Relaxed point defects in Li2GeSe2S (Cmc21)

Each is one defect in a periodic cell, named by the atoms that it adds and removes. Nearby atoms may have rearranged, and its site needn't be the most stable one. Unless it was free, the lattice is the bulk crystal's, which may come from another functional.

Li in place of one Se atom (Ge12Li25S12Se23, charge +1), relaxed in r2SCAN+rVV10:
72
Lattice="12.3 0 0 0 0 12.4512 6.15 -10.4841 6.2256" pbc="T T T"
Se 4.241 -1.775 2.225
S 11.868 -2.509 2.358
Se 8.121 -2.285 2.622
Li 8.207 -4.821 3.003
Li 4.376 -4.336 3.01
Li 1.91 -2.326 3.041
Ge 12.082 -4.648 3.112
Ge 6.246 -1.097 3.163
Li 10.189 -1.023 3.343
S 5.861 -7.975 5.41
Se 1.874 -1.362 5.377
Se 14.137 -8.2 5.496
Se 8.166 -5.01 5.519
Se 4.274 -4.654 5.542
S 12.058 -4.511 5.451
S 6.127 -1.069 5.473
Se 10.288 -1.217 5.84
Se 10.202 -8.448 6.039
Li 14.226 -5.682 6.049
Li 8.095 -2.529 6.03
Ge 6.138 -5.832 6.237
Ge 12.249 -2.342 6.19
Ge 12.331 -9.377 6.258
Li 16.304 -9.381 6.315
Li 4.087 -2.288 6.363
Li 10.288 -5.934 6.482
Li 9.541 -9.739 8.317
S 6.161 -6.007 8.493
S 12.332 -2.397 8.539
S 12.657 -9.462 8.553
Se 14.186 -5.628 8.627
Se 7.997 -2.148 8.569
Se 16.773 -9.227 8.764
Se 4.103 -2.15 8.895
Se 10.38 -5.704 8.967
Li 10.268 -1.008 8.982
Ge 6.647 -8.302 9.161
Li 14.652 -8.085 9.233
Li 4.219 -4.715 9.264
Li 8.015 -4.585 9.288
Ge 6.12 -1.097 9.313
Ge 12.309 -4.51 9.356
Li 1.892 -1.183 9.659
Li 11.862 -7.555 9.937
Se 10.149 -8.519 11.571
S 6.31 -8.022 11.608
Se 10.269 -1.269 11.6
S 6.206 -1.005 11.642
Se 13.919 -8.139 11.744
S 12.316 -4.435 11.689
Se 4.148 -4.958 11.793
Se 8.013 -4.687 11.815
Li 16.47 -9.087 12.123
Li 10.214 -5.915 12.145
Li 4.187 -2.432 12.06
Se 1.835 -1.233 12.286
Ge 12.101 -9.398 12.439
Ge 6.161 -5.922 12.386
Li 8.135 -2.291 12.537
Ge 12.094 -2.313 12.498
Li 8.015 -9.461 12.614
Li 14.206 -5.749 12.616
Se 16.337 -8.982 14.727
S 6.169 -5.918 14.729
S 12.146 -9.419 14.764
Se 10.389 -5.97 14.783
Se 7.925 -9.212 15.146
Se 14.24 -5.321 15.082
Li 14.125 -7.926 15.415
Ge 5.939 -8.022 15.551
Li 10.189 -8.215 15.887
Li 7.878 -9.334 17.749

Li in place of one Ge atom (Ge11Li25S12Se24, charge -3), relaxed in r2SCAN+rVV10:
72
Lattice="12.3 0 0 0 0 12.4512 6.15 -10.4841 6.2256" pbc="T T T"
S 12.306 -2.45 2.324
Se 4.227 -2.224 2.485
Se 8.087 -2.217 2.496
Li 8.105 -4.661 3.049
Li 2.031 -1.011 2.996
Li 10.29 -1.012 3.031
Li 4.198 -4.664 3.052
Ge 12.306 -4.614 3.069
Ge 6.153 -1.139 3.088
S 12.309 -4.578 5.41
S 6.146 -1.039 5.426
Se 10.347 -8.348 5.53
Se 14.249 -8.345 5.528
S 6.143 -7.996 5.472
Se 4.194 -4.812 5.518
Se 8.104 -4.83 5.513
Se 1.931 -1.353 5.559
Se 10.36 -1.375 5.586
Ge 12.299 -9.366 6.178
Li 10.295 -5.891 6.214
Li 14.315 -5.893 6.224
Li 4.178 -2.392 6.17
Li 8.103 -2.412 6.167
Ge 12.306 -2.407 6.193
Ge 6.145 -5.804 6.313
Li 8.107 -9.325 6.503
Li 16.477 -9.343 6.471
S 12.306 -9.482 8.497
S 6.151 -5.823 8.487
S 12.318 -2.469 8.534
Se 10.358 -5.699 8.736
Se 14.254 -5.702 8.745
Se 4.195 -2.151 8.698
Se 8.108 -2.147 8.689
Se 16.4 -9.162 8.844
Se 8.238 -9.15 8.877
Li 14.267 -8.237 9.228
Li 10.367 -8.22 9.26
Li 6.163 -8.057 9.337
Li 4.264 -4.657 9.321
Li 8.043 -4.657 9.307
Ge 12.305 -4.629 9.31
Li 1.95 -1.069 9.296
Ge 6.152 -1.126 9.325
Li 10.369 -1.088 9.29
S 12.31 -4.521 11.651
S 6.153 -1.055 11.656
Se 14.254 -8.351 11.777
Se 10.368 -8.332 11.802
S 6.138 -7.962 11.757
Se 1.921 -1.285 11.809
Se 10.367 -1.311 11.803
Se 4.236 -4.767 11.867
Se 8.062 -4.779 11.854
Li 8.02 -9.298 12.244
Li 16.579 -9.316 12.268
Li 10.305 -5.851 12.319
Li 14.305 -5.87 12.311
Ge 12.31 -9.345 12.434
Li 8.122 -2.363 12.447
Ge 12.3 -2.369 12.446
Li 4.169 -2.344 12.433
Ge 6.148 -5.947 12.494
S 12.304 -9.457 14.774
S 6.151 -5.921 14.847
Se 8.082 -9.125 14.877
Se 16.524 -9.14 14.892
Se 10.372 -5.662 14.861
Se 14.236 -5.667 14.855
Li 10.33 -8.128 15.478
Li 14.279 -8.13 15.478
Ge 6.152 -8.081 15.613

Li in place of one Ge atom (Ge11Li25S12Se24, charge -2, atomic moments summing to 0.6 μB), relaxed in r2SCAN+rVV10:
72
Lattice="12.3 0 0 0 0 12.4512 6.15 -10.4841 6.2256" pbc="T T T"
S 12.301 -2.509 2.309
Se 4.203 -2.126 2.44
Se 8.106 -2.121 2.446
Li 4.18 -4.586 3.015
Li 8.122 -4.583 3.005
Ge 12.303 -4.66 3.05
Li 1.939 -1.115 3.094
Ge 6.152 -1.107 3.084
Li 10.374 -1.092 3.097
S 12.3 -4.581 5.388
S 6.15 -1.06 5.417
S 6.161 -7.94 5.475
Se 4.191 -4.783 5.488
Se 8.12 -4.786 5.476
Se 10.333 -8.347 5.63
Se 14.266 -8.341 5.618
Se 1.935 -1.35 5.631
Se 10.37 -1.348 5.637
Ge 12.304 -9.362 6.242
Li 16.565 -9.423 6.234
Li 10.29 -5.863 6.191
Li 14.314 -5.861 6.194
Li 4.186 -2.393 6.191
Li 8.116 -2.396 6.179
Ge 12.303 -2.437 6.208
Li 8.041 -9.412 6.299
Ge 6.157 -5.736 6.28
S 6.158 -5.659 8.457
S 12.31 -2.553 8.535
S 12.309 -9.427 8.557
Se 16.862 -9.291 8.648
Se 7.768 -9.294 8.707
Se 10.33 -5.71 8.709
Se 14.289 -5.719 8.713
Se 4.192 -2.073 8.693
Se 8.112 -2.068 8.677
Li 10.061 -8.284 9.17
Li 14.578 -8.303 9.175
Li 1.898 -1.093 9.248
Ge 12.311 -4.718 9.317
Li 4.238 -4.557 9.324
Li 8.076 -4.554 9.316
Ge 6.153 -1.055 9.307
Li 10.413 -1.117 9.259
Li 6.151 -7.706 9.55
S 12.307 -4.605 11.649
S 6.154 -1.017 11.641
Se 10.337 -8.382 11.738
Se 14.272 -8.385 11.736
Se 1.923 -1.386 11.749
Se 10.358 -1.417 11.755
S 6.118 -7.998 11.857
Se 4.23 -4.788 11.869
Se 8.065 -4.811 11.857
Li 10.296 -5.901 12.343
Li 14.311 -5.904 12.342
Ge 12.303 -9.371 12.382
Li 8.006 -9.322 12.442
Li 4.194 -2.353 12.395
Li 8.091 -2.381 12.406
Ge 12.299 -2.437 12.425
Li 16.565 -9.334 12.5
Ge 6.142 -5.939 12.525
S 12.302 -9.391 14.734
S 6.149 -5.874 14.854
Se 10.358 -5.704 14.873
Se 14.249 -5.7 14.871
Se 8.088 -9.11 14.978
Se 16.529 -9.131 15.025
Li 10.334 -8.126 15.568
Li 14.278 -8.123 15.556
Ge 6.162 -8.017 15.643

Ge in place of one S atom (Ge13Li24S11Se24, charge -2), relaxed in r2SCAN+rVV10:
72
Lattice="12.3 0 0 0 0 12.4512 6.15 -10.4841 6.2256" pbc="T T T"
S 12.41 -2.508 2.317
Se 8.019 -2.16 2.439
Se 4.146 -2.006 2.524
Li 10.344 -1.123 2.866
Li 4.12 -4.537 2.98
Ge 12.359 -4.686 3.06
Li 8.037 -4.604 3.088
Li 1.922 -0.981 3.151
Ge 6.142 -1.043 3.161
S 6.213 -7.929 5.445
S 12.428 -4.678 5.415
Se 10.349 -1.62 5.41
S 6.224 -0.907 5.412
Se 14.203 -8.225 5.541
Se 4.194 -4.728 5.516
Se 10.315 -8.353 5.607
Se 8.09 -4.763 5.6
Se 1.923 -1.39 5.637
Li 16.512 -9.439 5.712
Li 10.338 -5.877 6.138
Li 4.307 -2.263 6.132
Ge 6.12 -5.782 6.228
Ge 12.311 -2.53 6.177
Li 8.016 -2.353 6.203
Li 8.05 -9.349 6.291
Ge 12.315 -9.298 6.253
Li 14.403 -5.864 6.328
Se 16.533 -9.239 8.247
S 6.047 -5.911 8.495
S 12.343 -2.547 8.512
S 12.357 -9.358 8.593
Se 8.019 -9.069 8.731
Se 10.347 -5.662 8.668
Se 4.263 -2.074 8.661
Se 8.117 -2.085 8.707
Se 14.282 -5.755 8.831
Li 1.973 -1.06 9.152
Ge 5.959 -8.121 9.336
Ge 12.309 -4.693 9.344
Li 8.026 -4.61 9.309
Ge 6.175 -0.968 9.328
Li 14.549 -8.299 9.419
Li 10.261 -8.116 9.383
Li 4.198 -4.511 9.403
Li 10.423 -1.342 9.477
S 12.341 -4.631 11.668
Se 1.815 -1.278 11.691
S 6.182 -0.958 11.681
Se 10.118 -8.397 11.848
Ge 5.54 -8.249 11.758
Se 15.415 -8.157 11.803
Se 8.04 -4.926 11.809
Se 4.299 -4.411 11.91
Se 10.264 -1.57 11.92
Li 14.556 -5.797 12.124
Ge 12.372 -9.005 12.27
Li 7.877 -9.438 12.42
Li 10.252 -5.959 12.381
Ge 6.007 -5.927 12.397
Li 7.935 -2.536 12.43
Ge 12.3 -2.471 12.45
Li 4.137 -2.028 12.486
Li 16.211 -10.083 13.029
Se 14.251 -5.727 14.74
S 12.357 -9.367 14.759
S 6.054 -5.904 14.811
Se 8.131 -9.044 14.89
Se 10.35 -5.628 14.928
Se 16.588 -9.31 15.35
Li 10.426 -8.101 15.532
Li 14.297 -8.136 15.478
Ge 6.208 -8.015 15.603

Ge in place of one S atom (Ge13Li24S11Se24, charge -1, atomic moments summing to 0.5 μB), relaxed in r2SCAN+rVV10:
72
Lattice="12.3 0 0 0 0 12.4512 6.15 -10.4841 6.2256" pbc="T T T"
S 12.335 -2.463 2.315
Se 4.15 -2.081 2.407
Se 8.049 -2.124 2.542
Li 10.355 -1.012 2.933
Li 4.19 -4.558 2.997
Li 8.097 -4.579 3.145
Ge 12.343 -4.623 3.095
Li 1.929 -1.094 3.113
Ge 6.086 -1.068 3.097
S 6.342 -7.988 5.44
S 12.399 -4.618 5.433
S 6.04 -1.008 5.424
Se 14.15 -8.258 5.503
Se 4.227 -4.856 5.515
Se 10.391 -1.503 5.474
Se 10.266 -8.375 5.607
Se 8.125 -4.745 5.637
Se 2.016 -1.479 5.594
Li 16.53 -9.355 5.765
Li 10.357 -5.877 6.119
Li 8.038 -2.313 6.108
Ge 12.268 -9.337 6.217
Ge 6.186 -5.842 6.229
Ge 12.337 -2.471 6.207
Li 14.356 -5.884 6.285
Li 4.229 -2.475 6.266
Li 8.099 -9.397 6.471
Se 16.523 -9.123 8.329
S 6.156 -5.92 8.502
S 12.372 -2.487 8.533
S 12.311 -9.392 8.552
Se 10.38 -5.602 8.642
Se 8.147 -2.038 8.621
Se 14.303 -5.711 8.783
Se 4.25 -2.175 8.755
Se 8.049 -9.117 8.939
Li 10.324 -8.057 9.243
Li 1.996 -1.007 9.186
Li 14.39 -8.242 9.325
Li 8.099 -4.556 9.277
Ge 12.343 -4.64 9.335
Ge 6.183 -1.065 9.326
Ge 5.986 -8.065 9.433
Li 4.259 -4.625 9.422
Li 10.44 -1.209 9.422
S 12.357 -4.564 11.66
Se 1.854 -1.248 11.731
S 6.185 -1.005 11.653
Ge 5.654 -8.277 11.84
Se 10.439 -8.187 11.764
Se 8.072 -4.839 11.794
Se 14.39 -8.47 11.874
Se 4.256 -4.679 11.92
Se 10.283 -1.476 11.874
Li 8.191 -9.429 11.989
Li 14.385 -5.912 12.264
Li 4.146 -2.235 12.331
Ge 12.312 -9.326 12.42
Li 10.319 -5.765 12.447
Ge 12.299 -2.412 12.437
Ge 6.132 -5.98 12.454
Li 8.024 -2.473 12.511
Li 16.175 -9.852 12.938
Se 8.101 -9.055 14.685
S 12.237 -9.405 14.764
S 6.159 -5.865 14.836
Se 14.265 -5.643 14.827
Se 10.356 -5.615 14.962
Se 16.558 -9.166 15.297
Li 14.227 -8.078 15.437
Li 10.283 -8.092 15.544
Ge 6.257 -8 15.579

Ge in place of one Li atom (Ge13Li23S12Se24, charge +3), loosely relaxed in r2SCAN+rVV10:
72
Lattice="12.3 0 0 0 0 12.4512 6.15 -10.4841 6.2256" pbc="T T T"
Se 4.217 -2.254 2.414
S 12.24 -2.348 2.374
Se 8.114 -2.091 2.516
Li 4.323 -4.686 3.021
Li 8.154 -4.572 3.001
Ge 12.302 -4.552 3.131
Li 2.019 -1.308 3.134
Ge 6.111 -1.163 3.112
Li 10.288 -0.963 3.172
S 6.013 -1.102 5.421
Se 10.156 -8.348 5.55
Se 13.872 -8.191 5.46
S 6.368 -8.118 5.512
Se 4.225 -5.248 5.486
Se 8.122 -4.774 5.542
S 12.236 -4.47 5.453
Se 2.036 -1.401 5.606
Se 10.4 -1.186 5.667
Li 16.304 -9.208 5.835
Li 8.105 -2.276 6.122
Li 4.166 -2.695 6.171
Ge 12.316 -2.317 6.211
Ge 12.198 -9.495 6.262
Ge 8.137 -9.361 6.322
Ge 6.268 -5.847 6.289
Li 14.131 -5.819 6.312
Li 10.306 -5.741 6.302
S 12.22 -9.469 8.535
Se 16.471 -9.071 8.465
S 12.322 -2.408 8.541
S 6.329 -5.93 8.593
Se 8.106 -9.212 8.698
Se 4.219 -2.299 8.715
Se 8.103 -2.114 8.657
Se 10.417 -5.593 8.795
Se 14.291 -5.64 8.773
Li 2.03 -1.172 9.105
Ge 6.019 -8.057 9.298
Li 14.21 -8.117 9.323
Ge 12.376 -4.525 9.345
Ge 6.128 -1.156 9.276
Li 10.357 -1.135 9.251
Li 10.451 -8.012 9.387
Li 4.291 -4.706 9.352
Li 8.22 -4.502 9.38
S 6.198 -8.107 11.584
S 6.061 -1.084 11.634
S 12.525 -4.317 11.685
Se 14.214 -8.425 11.831
Se 10.334 -8.278 11.847
Se 4.239 -4.981 11.827
Se 8.158 -4.835 11.845
Se 10.243 -1.297 11.783
Se 1.89 -1.128 11.792
Li 8.148 -9.44 12.341
Li 10.517 -5.789 12.349
Ge 12.235 -9.443 12.422
Ge 6.238 -5.926 12.408
Li 4.215 -2.507 12.37
Li 14.269 -5.963 12.467
Li 8.022 -2.394 12.485
Ge 12.139 -2.26 12.548
Li 16.478 -9.285 12.646
S 12.211 -9.495 14.74
S 6.265 -6.02 14.748
Se 8.131 -9.234 14.842
Se 10.396 -5.601 14.884
Se 14.274 -5.52 14.95
Se 16.479 -9.086 15.218
Li 10.298 -8.066 15.282
Li 14.101 -8.01 15.347
Ge 6.245 -8.158 15.472

Ge in place of one Li atom (Ge13Li23S12Se24, charge +1), relaxed in r2SCAN+rVV10:
72
Lattice="12.3 0 0 0 0 12.4512 6.15 -10.4841 6.2256" pbc="T T T"
S 12.36 -2.446 2.316
Se 4.217 -2.105 2.48
Se 8.118 -2.143 2.451
Li 8.102 -4.606 3.005
Li 4.205 -4.554 3.114
Ge 12.344 -4.612 3.11
Li 10.381 -1.19 3.109
Ge 6.184 -1.109 3.121
Li 1.99 -1.093 3.155
S 5.595 -7.875 5.382
S 12.322 -4.533 5.434
S 6.202 -1.047 5.441
Se 8.062 -4.988 5.501
Se 10.44 -8.399 5.557
Se 14.279 -8.319 5.584
Se 4.166 -4.589 5.639
Se 10.279 -1.416 5.594
Se 1.861 -1.24 5.657
Ge 8.028 -9.401 5.801
Li 10.347 -5.885 6.2
Ge 6.031 -5.789 6.195
Li 14.302 -5.826 6.151
Li 8.074 -2.53 6.185
Ge 12.248 -2.388 6.227
Li 4.167 -2.171 6.226
Ge 12.4 -9.441 6.256
Li 16.332 -9.43 6.464
Se 8.087 -9.168 8.531
S 6.116 -5.937 8.527
S 12.234 -2.468 8.548
S 12.337 -9.436 8.562
Se 10.342 -5.694 8.71
Se 14.24 -5.604 8.668
Se 8.109 -2.189 8.689
Se 4.222 -2.127 8.735
Se 16.495 -9.17 8.919
Li 1.919 -1.182 9.191
Li 10.318 -1.061 9.238
Li 10.345 -8.154 9.325
Ge 6.175 -8.078 9.297
Li 14.229 -8.027 9.303
Li 4.183 -4.588 9.295
Li 8.096 -4.63 9.322
Ge 12.28 -4.618 9.318
Ge 6.188 -1.113 9.322
S 6.315 -8.024 11.617
S 12.29 -4.536 11.661
Se 2.104 -1.538 11.745
S 6.259 -1.072 11.66
Se 14.188 -8.276 11.794
Se 4.204 -4.881 11.783
Se 8.112 -4.801 11.831
Se 10.492 -1.243 11.774
Se 10.296 -8.41 11.852
Li 16.534 -9.359 12.083
Ge 12.301 -9.381 12.445
Ge 6.168 -5.874 12.41
Li 10.333 -5.92 12.406
Li 8.243 -2.342 12.386
Li 14.241 -5.859 12.455
Li 4.411 -2.479 12.476
Ge 12.343 -2.405 12.458
Li 8.114 -9.359 12.707
Se 16.477 -9.141 14.667
S 6.138 -5.93 14.741
S 12.333 -9.445 14.773
Se 10.387 -5.625 14.925
Se 14.289 -5.656 14.954
Se 8.022 -9.112 15.254
Li 10.395 -8.081 15.466
Li 14.299 -8.138 15.498
Ge 5.968 -8.047 15.555

Ge in place of one Li atom (Ge13Li23S12Se24, charge +2, atomic moments summing to 0.7 μB), relaxed in r2SCAN+rVV10:
72
Lattice="12.3 0 0 0 0 12.4512 6.15 -10.4841 6.2256" pbc="T T T"
S 12.342 -2.408 2.335
Se 8.107 -2.122 2.442
Se 4.199 -2.149 2.488
Li 8.12 -4.589 2.987
Li 4.247 -4.593 3.08
Ge 12.335 -4.59 3.109
Li 10.353 -1.164 3.133
Ge 6.16 -1.125 3.109
Li 1.998 -1.11 3.161
S 12.291 -4.508 5.435
S 6.162 -1.073 5.427
Se 10.433 -8.32 5.465
S 5.883 -8.011 5.471
Se 8.115 -4.952 5.501
Se 14.198 -8.301 5.564
Se 4.204 -4.811 5.596
Se 10.271 -1.357 5.616
Se 1.875 -1.267 5.666
Ge 8.114 -9.356 5.821
Ge 6.142 -5.825 6.246
Li 14.233 -5.832 6.186
Li 8.077 -2.493 6.19
Ge 12.229 -2.365 6.226
Li 4.159 -2.333 6.17
Ge 12.348 -9.456 6.258
Li 10.355 -5.832 6.276
Li 16.319 -9.379 6.414
S 12.279 -9.44 8.547
Se 8.1 -9.166 8.457
S 12.204 -2.456 8.549
S 6.196 -5.927 8.563
Se 14.263 -5.577 8.677
Se 8.08 -2.207 8.704
Se 4.194 -2.147 8.698
Se 10.372 -5.703 8.775
Se 16.493 -9.145 8.882
Li 1.904 -1.203 9.127
Li 10.281 -1.074 9.238
Ge 6.171 -8.075 9.298
Li 14.197 -8.017 9.268
Li 4.223 -4.592 9.285
Ge 12.306 -4.592 9.33
Ge 6.154 -1.132 9.31
Li 10.35 -8.142 9.396
Li 8.154 -4.62 9.385
S 6.334 -8.049 11.612
S 12.368 -4.462 11.672
Se 2.014 -1.393 11.744
S 6.163 -1.074 11.656
Se 14.151 -8.28 11.765
Se 4.216 -4.918 11.774
Se 10.401 -1.238 11.78
Se 10.268 -8.411 11.908
Se 8.133 -4.807 11.877
Li 16.501 -9.31 12.09
Ge 12.283 -9.412 12.436
Ge 6.19 -5.888 12.411
Li 10.401 -5.899 12.352
Li 8.154 -2.341 12.385
Li 14.259 -5.873 12.486
Li 4.329 -2.49 12.471
Ge 12.26 -2.347 12.49
Li 8.115 -9.41 12.735
Se 16.486 -9.133 14.718
S 12.355 -9.47 14.755
S 6.177 -5.963 14.753
Se 10.393 -5.589 14.878
Se 14.29 -5.626 14.974
Se 8.067 -9.137 15.34
Li 10.422 -8.057 15.279
Li 14.278 -8.114 15.473
Ge 6.008 -8.072 15.556
